Relaxed structures from a DFT study of an O vacancy near the interface of SiO2 on the polar faces of 4H-SiC

They can include metastable forms and reference structures, such as a clean host or a free molecule. Learned potentials proposed many of the starting structures, and made any amorphous part.

A reaction's end (C91H9O62Si120, charge +1), relaxed in r2SCAN:
282
Lattice="11.0972 0 0 -0.4268 11.089 0 -0.8096 0.6209 25.9901" pbc="T T T"
C 0.636 5.24 0.291
C 4.054 4.645 0.503
C 4.919 1.639 0.638
C 3.184 7.658 0.625
C 7.937 1.027 0.729
C 1.879 2.395 0.711
C 6.158 6.87 0.699
C 8.27 9.028 0.7
C 2.311 10.574 0.744
C 10.843 0.108 0.754
C 9.956 3.009 0.801
C 7.016 3.881 0.772
C 9.12 6.06 0.85
C 0.186 8.296 0.769
C 5.299 9.827 0.777
Si 3.614 2.892 1.233
Si 0.554 3.581 1.245
Si 6.582 2.167 1.348
Si 5.764 5.138 1.306
Si 2.975 5.946 1.251
Si -0.254 6.589 1.347
Si 4.91 8.111 1.349
Si 1.884 8.844 1.34
Si 7.029 10.321 1.273
Si 1.447 0.671 1.365
Si 8.708 4.301 1.421
Si 7.839 7.337 1.375
Si 9.978 9.501 1.373
Si 4.025 11.051 1.36
Si 9.604 1.337 1.502
C 3.616 2.903 3.147
C 2.752 5.856 3.106
C 1.464 0.682 3.24
C 6.587 2.152 3.23
C 0.617 3.644 3.161
C 5.73 5.116 3.194
C -0.212 6.566 3.219
C 7.87 7.326 3.243
C 4.883 8.082 3.22
C 1.902 8.818 3.217
C 9.999 9.523 3.248
C 7.032 10.316 3.19
C 4.031 11.041 3.234
C 9.593 1.384 3.328
C 8.724 4.349 3.275
Si 5.307 3.387 3.843
Si 2.329 4.12 3.793
Si 4.474 6.356 3.838
Si 1.482 7.091 3.834
Si 6.167 0.431 3.864
Si 3.18 1.182 3.852
Si 0.205 1.917 3.882
Si 8.291 2.627 3.899
Si 10.444 4.85 3.861
Si 7.441 5.598 3.867
Si 9.587 7.804 3.87
Si 6.597 8.583 3.853
Si 3.604 9.317 3.867
Si 0.612 10.04 3.874
Si 8.724 10.75 3.903
C 3.182 1.178 5.748
C 5.309 3.384 5.737
C 2.337 4.132 5.703
C 10.444 4.854 5.742
C 7.439 5.599 5.747
C 4.451 6.348 5.724
C 1.49 7.078 5.724
C 6.589 8.571 5.741
C 6.167 0.42 5.751
C 0.2 1.913 5.763
C 8.292 2.631 5.769
C 9.589 7.806 5.752
C 3.605 9.309 5.754
C 0.62 10.038 5.762
C 8.724 10.755 5.777
Si 1.477 0.679 6.395
Si 9.58 1.4 6.382
Si 6.582 2.14 6.383
Si 3.608 2.898 6.381
Si 0.636 3.636 6.371
Si 8.729 4.363 6.37
Si 5.729 5.112 6.367
Si 2.756 5.848 6.374
Si -0.217 6.579 6.366
Si 7.867 7.331 6.366
Si 4.883 8.075 6.378
Si 1.904 8.805 6.386
Si 10.011 9.533 6.397
Si 7.014 10.283 6.404
Si 4.034 11.032 6.393
C 0.643 3.634 8.248
C 8.733 4.362 8.243
C 5.725 5.117 8.243
C -0.213 6.585 8.239
C 7.864 7.337 8.236
C 1.476 0.677 8.282
C 9.579 1.396 8.252
C 6.579 2.132 8.26
C 3.61 2.892 8.277
C 2.756 5.846 8.269
C 4.885 8.069 8.265
C 1.905 8.8 8.272
C 10.011 9.538 8.277
C 7.013 10.285 8.288
C 4.032 11.026 8.284
Si 6.993 3.863 8.842
Si 9.163 6.118 8.831
Si 7.875 0.923 8.921
Si 4.88 1.658 8.943
Si 1.907 2.406 8.925
Si 10.04 3.111 8.853
Si 4.031 4.613 8.92
Si 1.051 5.35 8.912
Si 6.164 6.836 8.894
Si 3.186 7.57 8.919
Si 0.196 8.304 8.904
Si 8.296 9.051 8.91
Si 5.307 9.79 8.929
Si 2.328 10.528 8.916
Si -0.665 11.27 8.91
C 10.051 3.099 10.712
C 6.984 3.853 10.69
C 9.162 6.123 10.678
C 7.878 0.927 10.828
C 1.906 2.412 10.83
C 4.036 4.613 10.825
C 1.05 5.346 10.82
C 6.165 6.834 10.789
C 3.191 7.57 10.823
C 0.192 8.298 10.792
C 8.295 9.049 10.801
C 5.307 9.788 10.83
C 2.325 10.527 10.803
C -0.669 11.277 10.8
C 4.878 1.655 10.869
Si 8.732 4.358 11.113
Si 1.47 0.678 11.418
Si 5.77 5.096 11.399
Si -0.258 6.564 11.406
Si 7.881 7.302 11.399
Si 1.895 8.802 11.427
Si 10.012 9.546 11.406
Si 9.586 1.429 11.462
Si 6.605 2.168 11.459
Si 3.599 2.904 11.508
Si 0.603 3.624 11.465
Si 2.763 5.846 11.463
Si 4.9 8.063 11.474
Si 7.019 10.283 11.451
Si 4.019 11.002 11.488
C 8.738 4.34 12.836
C 1.475 0.678 13.275
C 5.813 5.081 13.279
C -0.286 6.535 13.307
C 7.899 7.273 13.295
C 1.877 8.798 13.301
C 10.015 9.56 13.275
C 7.019 10.281 13.339
C 9.583 1.454 13.44
C 6.618 2.178 13.39
C 0.564 3.627 13.418
C 2.781 5.86 13.369
C 4.917 8.056 13.416
C 4.017 10.982 13.41
C 3.58 2.921 13.471
Si 7.635 5.439 13.812
Si 8.354 2.881 13.895
Si 10.194 4.795 13.865
Si 4.553 6.299 13.937
Si 1.419 7.074 13.908
Si 9.595 7.817 13.861
Si 0.616 10.046 13.898
Si 8.728 10.779 13.944
Si 6.167 0.43 13.975
Si 3.16 1.147 13.979
Si 0.224 1.874 14.007
Si 5.346 3.413 13.973
Si 6.661 8.528 13.979
Si 3.554 9.217 14.045
Si 2.245 4.196 14.055
C 8.718 4.408 15.162
H 1.262 7.146 15.355
O 9.539 7.949 15.492
O 0.668 10.209 15.545
O 6.054 0.441 15.592
O 2.952 1.024 15.612
O 5.51 3.621 15.606
O 4.79 6.16 15.567
O 6.99 8.566 15.612
O 8.735 10.522 15.578
O 0.426 1.657 15.669
O 1.992 4.475 15.673
O 3.323 8.941 15.663
Si 8.489 9.01 16.148
Si 1.525 0.539 16.241
H 8.7 4.448 16.248
Si 5.186 4.909 16.534
H 10.391 1.748 17.092
Si 2.399 5.126 17.11
O 2.44 6.742 17.105
Si 3.076 8.239 17.122
Si 6.218 0.743 17.156
O 7.439 1.786 17.332
O 3.88 4.561 17.424
O 6.278 5.274 17.665
O 8.765 8.954 17.716
O 4.879 1.441 17.764
O 4.539 8.173 17.796
O 1.206 11.486 17.846
O 6.084 10.398 17.867
O 10.012 1.516 17.953
O 2.085 9.092 18.081
O 1.502 4.576 18.343
Si 8.606 2.139 18.395
O 8.732 3.758 18.55
Si 5.584 9.058 18.636
O 8.958 6.47 18.713
Si 8.394 7.976 18.945
O 6.782 8.053 19.044
Si 1.477 10.31 18.958
Si 4.557 2.208 19.16
O 2.991 2.588 19.299
Si 5.882 5.035 19.26
O 5.487 3.479 19.427
Si 8.702 5.07 19.502
Si 1.88 3.691 19.659
H 4.831 5.931 19.732
O 0.085 9.984 19.71
O 8.168 1.418 19.782
O 4.869 9.548 19.988
O 7.225 5.228 20.148
O 0.521 2.996 20.206
O 2.515 10.661 20.176
O 4.976 1.161 20.314
O 9.042 8.57 20.292
O 9.792 4.869 20.678
Si 4.067 10.756 20.672
Si 10.085 9.663 20.85
O 2.435 4.641 20.893
Si 8.671 1.145 21.284
Si -0.526 3.591 21.304
O 9.258 10.965 21.347
O 9.517 2.46 21.739
O 1.041 6.683 21.779
O -0.287 8.973 22.141
O 7.352 0.92 22.222
Si 1.638 5.223 22.178
O 4.519 10.649 22.231
O 0.411 4.192 22.515
Si 0.239 7.624 22.817
Si 5.618 11.514 23.063
O 2.486 5.488 23.55
O -0.95 6.738 23.49
O 5.205 1.562 23.825
O 1.232 7.917 24.069
O 4.135 3.714 24.241
O 8.987 4.451 24.185
O 9.753 2.008 24.317
O 5.074 6.009 24.304
O 3.987 8.229 24.272
O 6.699 8.253 24.266
O 2.417 10.156 24.336
O 8.714 10.357 24.332
O 6.154 10.659 24.32
O 0.001 11.226 24.325
O 2.604 1.617 24.36
Si 3.686 5.187 24.593
Si 4.072 2.208 24.741
Si 9.628 5.864 24.724
Si 5.352 7.524 24.817
Si 2.504 8.608 24.761
Si 7.313 9.678 24.834
Si 1.498 11.343 24.892
Si 9.632 11.607 24.879
Si 8.79 3.083 25.062
O 7.425 2.119 25.32
O 8.382 6.676 25.39
H 1.041 2.978 25.603
H 6.254 4.496 25.668
H 0.74 6.075 25.697
H -0.636 8.914 25.662
H 4.47 10.455 25.675

A reaction's end (C91H9O62Si120, charge +1), relaxed in r2SCAN:
282
Lattice="11.0972 0 0 -0.4268 11.089 0 -0.8096 0.6209 25.9901" pbc="T T T"
C 4.05 4.639 0.472
C 0.849 5.317 0.485
C 3.192 7.653 0.584
C 7.972 1.052 0.725
C 4.934 1.648 0.653
C 1.882 2.406 0.747
C 6.164 6.871 0.718
C 8.286 9.045 0.715
C 10.863 0.117 0.77
C 9.999 3.034 0.844
C 7.026 3.9 0.769
C 0.191 8.297 0.795
C 5.316 9.831 0.787
C 2.328 10.59 0.755
C 9.158 6.08 0.872
Si 2.703 5.866 1.049
Si 3.625 2.907 1.235
Si 6.599 2.18 1.346
Si 0.592 3.616 1.329
Si 5.724 5.133 1.298
Si 4.881 8.102 1.345
Si 1.911 8.842 1.326
Si 7.037 10.34 1.287
Si 1.467 0.682 1.388
Si 8.717 4.303 1.421
Si -0.218 6.595 1.428
Si 7.838 7.352 1.385
Si 9.999 9.513 1.395
Si 4.043 11.059 1.372
Si 9.629 1.352 1.524
C 2.73 5.854 3.051
C 6.598 2.158 3.23
C 3.619 2.911 3.153
C 0.62 3.642 3.216
C 5.722 5.118 3.186
C 7.876 7.329 3.243
C 4.878 8.083 3.214
C 1.91 8.819 3.213
C 7.039 10.322 3.196
C 4.038 11.048 3.243
C 1.472 0.685 3.257
C 9.601 1.389 3.344
C 8.728 4.363 3.273
C -0.221 6.579 3.269
C 10.005 9.53 3.263
Si 5.308 3.392 3.842
Si 2.338 4.145 3.798
Si 4.433 6.348 3.799
Si 1.5 7.083 3.832
Si 6.588 8.583 3.848
Si 6.173 0.439 3.869
Si 3.187 1.192 3.86
Si 0.214 1.917 3.908
Si 8.296 2.635 3.903
Si 10.445 4.854 3.889
Si 7.43 5.601 3.864
Si 9.587 7.814 3.893
Si 3.606 9.319 3.867
Si 0.625 10.039 3.881
Si 8.729 10.756 3.916
C 5.313 3.387 5.737
C 2.342 4.138 5.713
C 7.438 5.604 5.745
C 4.445 6.349 5.707
C 1.494 7.082 5.729
C 6.589 8.573 5.737
C 6.171 0.425 5.754
C 3.185 1.183 5.755
C 0.203 1.913 5.781
C 8.296 2.639 5.773
C 10.442 4.858 5.761
C 9.587 7.813 5.766
C 3.607 9.313 5.755
C 0.623 10.039 5.769
C 8.726 10.76 5.785
Si 1.482 0.681 6.403
Si 9.582 1.405 6.391
Si 6.584 2.145 6.385
Si 3.611 2.904 6.384
Si 0.642 3.64 6.38
Si 8.727 4.369 6.377
Si 5.723 5.119 6.359
Si 2.759 5.852 6.377
Si -0.214 6.585 6.372
Si 7.864 7.335 6.369
Si 4.88 8.072 6.37
Si 1.908 8.806 6.389
Si 10.014 9.539 6.406
Si 7.015 10.286 6.405
Si 4.037 11.035 6.394
C 8.731 4.367 8.248
C 5.724 5.121 8.24
C -0.212 6.59 8.244
C 7.862 7.34 8.239
C 1.478 0.679 8.288
C 9.578 1.4 8.258
C 6.58 2.136 8.262
C 3.612 2.895 8.28
C 0.644 3.637 8.255
C 2.758 5.85 8.273
C 4.885 8.07 8.262
C 1.906 8.804 8.276
C 10.012 9.542 8.284
C 7.014 10.287 8.29
C 4.034 11.029 8.286
Si 6.991 3.868 8.842
Si 9.163 6.122 8.833
Si 7.874 0.926 8.922
Si 4.881 1.661 8.943
Si 1.909 2.41 8.928
Si 10.039 3.115 8.856
Si 4.032 4.617 8.921
Si 1.053 5.354 8.914
Si 6.163 6.839 8.893
Si 3.188 7.573 8.919
Si 0.198 8.308 8.907
Si 8.297 9.054 8.911
Si 5.307 9.791 8.927
Si 2.33 10.531 8.919
Si -0.664 11.274 8.915
C 10.05 3.102 10.715
C 6.983 3.856 10.691
C 9.161 6.126 10.68
C 7.877 0.929 10.83
C 1.906 2.416 10.832
C 4.036 4.616 10.826
C 1.05 5.349 10.822
C 6.165 6.836 10.789
C 3.192 7.574 10.823
C 0.192 8.301 10.795
C 8.295 9.051 10.802
C 5.308 9.79 10.829
C 2.325 10.53 10.805
C -0.669 11.28 10.804
C 4.878 1.657 10.87
Si 8.731 4.361 11.113
Si 1.471 0.681 11.418
Si 5.769 5.099 11.399
Si -0.258 6.567 11.407
Si 7.88 7.305 11.399
Si 1.895 8.805 11.427
Si 10.012 9.548 11.407
Si 7.019 10.285 11.45
Si 9.585 1.432 11.462
Si 6.604 2.171 11.458
Si 3.599 2.907 11.507
Si 0.602 3.628 11.464
Si 2.763 5.85 11.462
Si 4.9 8.066 11.473
Si 4.019 11.004 11.487
C 8.736 4.343 12.837
C 1.474 0.681 13.275
C 5.812 5.084 13.28
C -0.287 6.538 13.308
C 7.898 7.275 13.296
C 1.876 8.8 13.3
C 10.014 9.562 13.276
C 7.02 10.283 13.337
C 9.581 1.456 13.44
C 6.617 2.18 13.39
C 0.562 3.629 13.416
C 2.781 5.862 13.368
C 4.917 8.058 13.416
C 4.017 10.985 13.41
C 3.58 2.923 13.469
Si 7.633 5.442 13.813
Si 8.353 2.883 13.894
Si 10.193 4.797 13.865
Si 4.551 6.301 13.935
Si 1.418 7.077 13.907
Si 9.594 7.818 13.862
Si 0.615 10.047 13.895
Si 8.727 10.78 13.945
Si 6.168 0.431 13.971
Si 3.16 1.15 13.975
Si 0.222 1.877 14.003
Si 5.345 3.415 13.972
Si 2.244 4.197 14.048
Si 6.66 8.53 13.977
Si 3.554 9.219 14.042
C 8.717 4.41 15.163
H 1.257 7.152 15.353
O 9.537 7.949 15.494
O 0.666 10.21 15.542
O 6.068 0.434 15.588
O 2.95 1.028 15.608
O 5.507 3.623 15.605
O 4.785 6.163 15.567
O 6.986 8.567 15.612
O 8.733 10.522 15.58
O 0.421 1.66 15.666
O 1.989 4.476 15.665
O 3.322 8.941 15.661
Si 8.485 9.009 16.147
Si 1.522 0.544 16.231
H 8.697 4.449 16.249
Si 5.179 4.911 16.532
H 10.383 1.732 17.096
Si 2.391 5.126 17.101
O 2.431 6.741 17.104
Si 3.07 8.236 17.115
Si 6.216 0.741 17.151
O 7.436 1.78 17.347
O 3.872 4.564 17.421
O 4.873 1.449 17.735
O 6.268 5.274 17.667
O 8.753 8.948 17.718
O 4.531 8.167 17.793
O 1.196 11.491 17.835
O 6.068 10.398 17.873
O 10.009 1.513 17.962
O 2.078 9.093 18.072
O 1.485 4.567 18.324
Si 8.603 2.132 18.406
O 8.722 3.752 18.564
Si 5.569 9.055 18.636
O 8.941 6.467 18.73
Si 8.38 7.975 18.949
Si 1.461 10.311 18.939
Si 4.537 2.207 19.129
O 6.768 8.055 19.055
O 2.963 2.558 19.253
Si 5.862 5.036 19.258
O 5.45 3.485 19.424
Si 8.683 5.064 19.514
Si 1.864 3.667 19.627
H 4.818 5.941 19.73
O 0.061 9.986 19.677
O 8.172 1.411 19.798
O 4.843 9.542 19.986
O 0.496 2.991 20.184
O 7.203 5.218 20.155
O 2.488 10.663 20.166
O 4.962 1.157 20.278
O 9.024 8.576 20.297
Si 4.042 10.762 20.649
O 9.768 4.864 20.697
Si 10.086 9.661 20.836
O 2.456 4.592 20.859
Si 8.673 1.136 21.299
Si -0.532 3.585 21.301
O 9.265 10.958 21.363
O 1.096 6.654 21.721
O 9.513 2.456 21.759
Si 1.676 5.19 22.143
O -0.248 8.957 22.098
O 7.35 0.902 22.239
O 4.481 10.676 22.21
O 0.431 4.184 22.489
Si 0.374 7.647 22.766
Si 5.612 11.469 23.058
O 2.528 5.426 23.512
O -0.756 6.786 23.575
O 5.25 1.467 23.938
O 1.437 7.979 23.924
O 4.253 3.702 24.225
O 6.147 10.468 24.214
O 9.842 2.026 24.333
O 9.285 4.5 24.297
O 5.066 6.038 24.295
O 4.122 8.358 24.274
O 8.74 10.383 24.344
O 0.04 11.207 24.339
O 2.614 1.674 24.374
O 6.887 8.106 24.391
O 2.501 10.236 24.351
Si 3.705 5.149 24.593
Si 4.105 2.211 24.767
Si 10.043 5.857 24.838
H 7.917 7.197 24.805
Si 2.604 8.682 24.753
Si 5.365 7.52 24.862
Si 7.368 9.69 24.866
Si 1.534 11.382 24.909
Si 9.682 11.62 24.902
Si 8.91 3.11 25.105
O 7.524 2.134 25.314
O 8.614 6.683 25.384
H 1.022 3.013 25.639
H 6.261 4.488 25.665
H -0.634 8.885 25.688
H 4.488 10.48 25.686

A reaction's end (C91H9O62Si120, charge +1), relaxed in r2SCAN:
282
Lattice="11.0972 0 0 -0.4268 11.089 0 -0.8096 0.6209 25.9901" pbc="T T T"
C 4.042 4.65 0.491
C 0.886 5.357 0.542
C 3.191 7.668 0.588
C 7.967 1.058 0.733
C 4.931 1.656 0.65
C 6.168 6.87 0.708
C 8.286 9.045 0.71
C 10.854 0.13 0.76
C 1.876 2.421 0.753
C 9.997 3.065 0.824
C 7.027 3.909 0.776
C 0.188 8.307 0.807
C 5.315 9.839 0.789
C 2.322 10.603 0.76
C 9.178 6.058 0.873
Si 2.711 5.887 1.081
Si 3.623 2.918 1.242
Si 6.595 2.192 1.344
Si 0.599 3.641 1.339
Si 5.727 5.146 1.298
Si 4.892 8.103 1.339
Si 1.909 8.851 1.33
Si 7.04 10.332 1.281
Si 1.46 0.693 1.389
Si 8.71 4.328 1.446
Si 7.857 7.335 1.357
Si 9.986 9.517 1.393
Si 4.042 11.066 1.373
Si 9.623 1.364 1.528
Si -0.232 6.61 1.462
C 2.735 5.867 3.07
C 6.596 2.162 3.23
C 3.617 2.917 3.159
C 0.616 3.651 3.223
C 5.723 5.124 3.191
C 7.88 7.33 3.236
C 4.881 8.089 3.214
C 1.909 8.827 3.218
C 7.04 10.327 3.196
C 4.037 11.054 3.244
C 1.468 0.693 3.259
C 9.602 1.401 3.345
C 8.725 4.358 3.295
C -0.22 6.591 3.296
C 10.003 9.539 3.264
Si 5.308 3.4 3.845
Si 2.339 4.154 3.805
Si 4.438 6.355 3.807
Si 1.501 7.093 3.846
Si 6.594 8.583 3.843
Si 6.172 0.442 3.868
Si 3.186 1.197 3.862
Si 0.213 1.925 3.913
Si 8.291 2.64 3.913
Si 10.441 4.863 3.9
Si 7.43 5.609 3.868
Si 9.581 7.822 3.899
Si 3.609 9.324 3.867
Si 0.623 10.046 3.883
Si 8.728 10.762 3.915
C 5.312 3.392 5.741
C 2.34 4.143 5.719
C 4.447 6.354 5.715
C 1.495 7.088 5.74
C 6.59 8.578 5.737
C 6.17 0.429 5.755
C 3.184 1.188 5.758
C 0.202 1.919 5.786
C 8.293 2.64 5.782
C 10.442 4.863 5.771
C 7.438 5.609 5.751
C 9.585 7.82 5.774
C 3.607 9.318 5.757
C 0.623 10.045 5.773
C 8.726 10.767 5.786
Si 1.481 0.685 6.405
Si 9.58 1.409 6.395
Si 6.582 2.148 6.389
Si 3.61 2.908 6.386
Si 0.641 3.646 6.386
Si 8.725 4.373 6.382
Si 5.724 5.124 6.364
Si 2.761 5.858 6.382
Si -0.215 6.592 6.377
Si 7.863 7.34 6.373
Si 4.882 8.078 6.372
Si 1.908 8.812 6.393
Si 10.013 9.544 6.408
Si 7.014 10.29 6.404
Si 4.036 11.039 6.395
C 5.723 5.123 8.245
C -0.213 6.594 8.25
C 7.861 7.344 8.244
C 1.477 0.683 8.292
C 9.578 1.403 8.263
C 6.579 2.138 8.266
C 3.611 2.899 8.284
C 0.644 3.641 8.261
C 8.73 4.369 8.254
C 2.757 5.853 8.279
C 4.885 8.074 8.265
C 1.906 8.808 8.28
C 10.011 9.547 8.287
C 7.013 10.291 8.291
C 4.033 11.032 8.288
Si 6.99 3.87 8.846
Si 9.162 6.125 8.837
Si 7.873 0.929 8.924
Si 4.88 1.663 8.946
Si 1.908 2.413 8.931
Si 10.039 3.119 8.86
Si 4.031 4.62 8.924
Si 1.052 5.358 8.918
Si 6.162 6.842 8.896
Si 3.187 7.577 8.922
Si 0.197 8.312 8.91
Si 8.296 9.057 8.912
Si 5.307 9.794 8.928
Si 2.329 10.534 8.921
Si -0.665 11.277 8.918
C 10.049 3.104 10.719
C 6.982 3.857 10.696
C 9.16 6.127 10.684
C 7.876 0.931 10.833
C 1.905 2.417 10.836
C 4.035 4.617 10.831
C 1.049 5.351 10.827
C 6.163 6.838 10.793
C 3.19 7.575 10.827
C 0.191 8.303 10.799
C 8.294 9.053 10.804
C 5.307 9.791 10.831
C 2.323 10.532 10.808
C -0.67 11.283 10.808
C 4.877 1.659 10.873
Si 8.729 4.363 11.116
Si 1.469 0.683 11.421
Si 5.768 5.101 11.402
Si -0.26 6.569 11.41
Si 7.879 7.307 11.401
Si 1.894 8.807 11.43
Si 10.011 9.55 11.409
Si 7.019 10.286 11.449
Si 9.585 1.434 11.464
Si 6.603 2.171 11.461
Si 3.598 2.908 11.509
Si 0.601 3.629 11.467
Si 2.761 5.851 11.466
Si 4.899 8.067 11.474
Si 4.017 11.005 11.485
C 8.735 4.343 12.84
C 1.473 0.681 13.279
C 5.811 5.084 13.284
C -0.289 6.539 13.312
C 7.897 7.276 13.298
C 1.875 8.8 13.305
C 10.012 9.563 13.279
C 7.019 10.282 13.336
C 9.581 1.457 13.444
C 6.615 2.178 13.397
C 0.561 3.63 13.422
C 2.779 5.863 13.373
C 4.915 8.058 13.418
C 4.013 10.983 13.405
C 3.579 2.924 13.473
Si 7.633 5.443 13.815
Si 8.351 2.883 13.898
Si 10.191 4.798 13.867
Si 4.549 6.302 13.937
Si 1.417 7.077 13.91
Si 9.593 7.82 13.864
Si 0.614 10.048 13.899
Si 8.725 10.782 13.944
Si 6.163 0.425 13.964
Si 3.16 1.149 13.975
Si 0.222 1.877 14.007
Si 5.343 3.414 13.974
Si 6.658 8.53 13.977
Si 3.553 9.219 14.044
Si 2.244 4.197 14.052
C 8.715 4.412 15.165
H 1.256 7.152 15.357
O 9.536 7.952 15.497
O 0.668 10.21 15.547
O 6.04 0.394 15.58
O 2.955 1.027 15.61
O 5.504 3.621 15.61
O 4.779 6.163 15.571
O 6.984 8.568 15.613
O 8.728 10.526 15.58
O 0.425 1.659 15.672
O 1.993 4.472 15.674
O 3.326 8.937 15.665
Si 8.482 9.014 16.144
Si 1.528 0.542 16.234
H 8.695 4.452 16.25
Si 5.179 4.911 16.531
Si 6.212 0.706 17.135
H 10.395 1.707 17.086
Si 2.396 5.125 17.106
O 2.425 6.739 17.114
Si 3.073 8.232 17.118
O 7.439 1.744 17.29
O 3.877 4.566 17.431
O 4.883 1.421 17.74
O 6.269 5.276 17.666
O 8.748 8.958 17.716
O 4.532 8.148 17.799
O 1.209 11.492 17.84
O 10.009 1.49 17.949
O 6.074 10.374 17.872
O 2.088 9.092 18.077
O 1.502 4.562 18.341
Si 8.59 2.1 18.359
O 8.699 3.724 18.502
Si 5.572 9.036 18.642
O 8.934 6.452 18.658
Si 8.385 7.96 18.928
Si 1.474 10.311 18.944
Si 4.569 2.182 19.135
O 6.776 8.039 19.058
O 3 2.552 19.258
Si 5.871 5.019 19.255
O 5.486 3.459 19.411
Si 8.679 5.048 19.432
Si 1.885 3.638 19.622
O 8.144 1.385 19.75
O 0.069 9.989 19.677
H 4.824 5.906 19.752
O 4.85 9.526 19.991
O 0.522 2.912 20.138
O 7.227 5.204 20.131
O 2.501 10.658 20.174
O 4.981 1.139 20.29
O 9.063 8.52 20.276
O 9.802 4.827 20.581
Si 4.055 10.744 20.666
Si 10.088 9.636 20.822
O 2.399 4.532 20.91
Si -0.556 3.519 21.169
Si 8.636 1.097 21.252
O 9.231 10.924 21.322
O 9.484 2.432 21.691
O 1.047 6.612 21.727
O -0.241 8.953 22.091
O 7.33 0.904 22.206
Si 1.612 5.157 22.171
O 4.497 10.654 22.225
O 0.312 4.134 22.456
Si 0.389 7.655 22.776
Si 5.609 11.482 23.071
H -0.826 4.218 23.516
O 2.409 5.347 23.569
O -0.705 6.798 23.628
O 5.221 1.512 23.887
O 1.499 7.988 23.877
O 4.232 3.727 24.236
O 9.831 2 24.295
O 9.601 4.445 24.256
O 4.983 6.072 24.267
O 6.813 8.176 24.342
O 4.133 8.407 24.295
O 8.748 10.351 24.336
O 6.186 10.588 24.276
O 0.039 11.211 24.334
O 2.594 1.696 24.378
O 2.495 10.259 24.357
Si 3.661 5.163 24.612
Si 4.091 2.23 24.76
Si 5.386 7.538 24.839
Si 2.62 8.705 24.758
Si 7.354 9.655 24.848
Si 1.527 11.398 24.916
Si 9.671 11.585 24.893
Si 10.068 5.998 24.969
Si 8.933 3.05 25.135
O 7.533 2.126 25.308
O 8.589 6.5 25.425
H 1.026 3.026 25.645
H 6.273 4.52 25.671
H -0.649 8.882 25.701
H 4.492 10.484 25.688
